Relaxed structures from a DFT study of the aqueous cleavage of the Si-F bond of Si(OH)F2-F by acid hydrolysis with H3O⁺; 3 further explicit waters

They can include metastable forms and fragments. Learned potentials proposed many of the starting structures.

The reactants' complex (3 F, 10 H, 5 O and 1 Si atoms, charge +1, singlet), relaxed in B3LYP-D4 in a continuum of water:
19
pbc="F F F"
O 0.526 -1.596 -1.723
Si 1.833 -0.943 -1.124
F 1.924 0.636 -1.315
F 3.105 -1.553 -1.844
F 2.035 -1.187 0.437
O -1.915 -1.177 -0.851
O 0.194 -0.306 2.607
O -1.354 0.749 0.863
O -0.164 2.574 -0.481
H -0.413 -1.443 -1.399
H -2.54 -0.916 -1.55
H -2.306 -1.962 -0.43
H 0.488 0.318 3.291
H 0.087 3.345 0.055
H 1.007 -0.612 2.172
H -0.717 0.346 1.563
H -1.606 0.021 0.215
H 0.673 2.221 -0.828
H -0.859 1.485 0.342

The products' complex (3 F, 10 H, 5 O and 1 Si atoms, charge +1, singlet), relaxed in B3LYP-D4 in a continuum of water:
19
pbc="F F F"
O 1.035 0.125 1.053
Si 0.175 -0.944 1.885
F 1.078 -2.043 2.601
F -0.542 -0.163 3.071
F -1.733 1.641 -1.332
O -0.224 2.511 0.293
O -0.901 -1.657 0.904
O 1.645 -0.415 -1.505
O -0.924 -0.754 -1.637
H 1.376 -0.089 0.139
H -1.085 2.044 -0.598
H 0.282 1.748 0.657
H -0.69 2.909 1.048
H -1.447 -2.415 1.175
H -1.056 -1.177 -0.741
H 2.017 0.327 -2.011
H 2.208 -1.182 -1.704
H -1.298 0.187 -1.566
H 0.085 -0.652 -1.732

An intermediate (3 F, 10 H, 5 O and 1 Si atoms, charge +1, singlet), relaxed in B3LYP-D4 in a continuum of water:
19
pbc="F F F"
O -1.446 -0.281 1.451
Si -1.763 0.932 0.321
F -2.394 2.35 0.829
F -0.209 1.514 0.566
F -3.321 0.323 0.065
O 2.318 -0.639 -0.192
O -1.387 0.73 -1.313
O 0.927 0.369 -2.163
O 0.849 -1.148 1.906
H -2.155 -0.928 1.598
H -2.079 0.341 -1.872
H 0.806 -2.112 2.046
H 1.323 1.221 -2.425
H 1.425 -0.977 1.084
H -0.055 0.548 -1.811
H 2.796 -1.433 -0.49
H 3.011 -0.01 0.077
H 1.486 -0.012 -1.404
H -0.13 -0.79 1.725

An intermediate (3 F, 10 H, 5 O and 1 Si atoms, charge +1, singlet), relaxed in B3LYP-D4 in a continuum of water:
19
pbc="F F F"
O -1.561 -0.779 0.074
Si -1.844 0.615 -0.784
F -2.136 1.998 0.004
F -1.548 0.646 -2.375
F -3.459 0.311 -1.011
O 1.743 -0.838 -1.339
O -0.033 1.05 -0.587
O 0.977 0.972 1.914
O 0.751 -1.477 1.001
H -2.325 -1.362 0.209
H 0.623 0.43 -1.013
H 1.283 -1.392 0.145
H 1.843 1.378 2.081
H 2.676 -0.587 -1.447
H 0.302 1.189 0.343
H 0.959 -0.631 1.514
H 1.538 -1.424 -2.087
H 0.417 1.221 2.669
H -0.207 -1.322 0.689
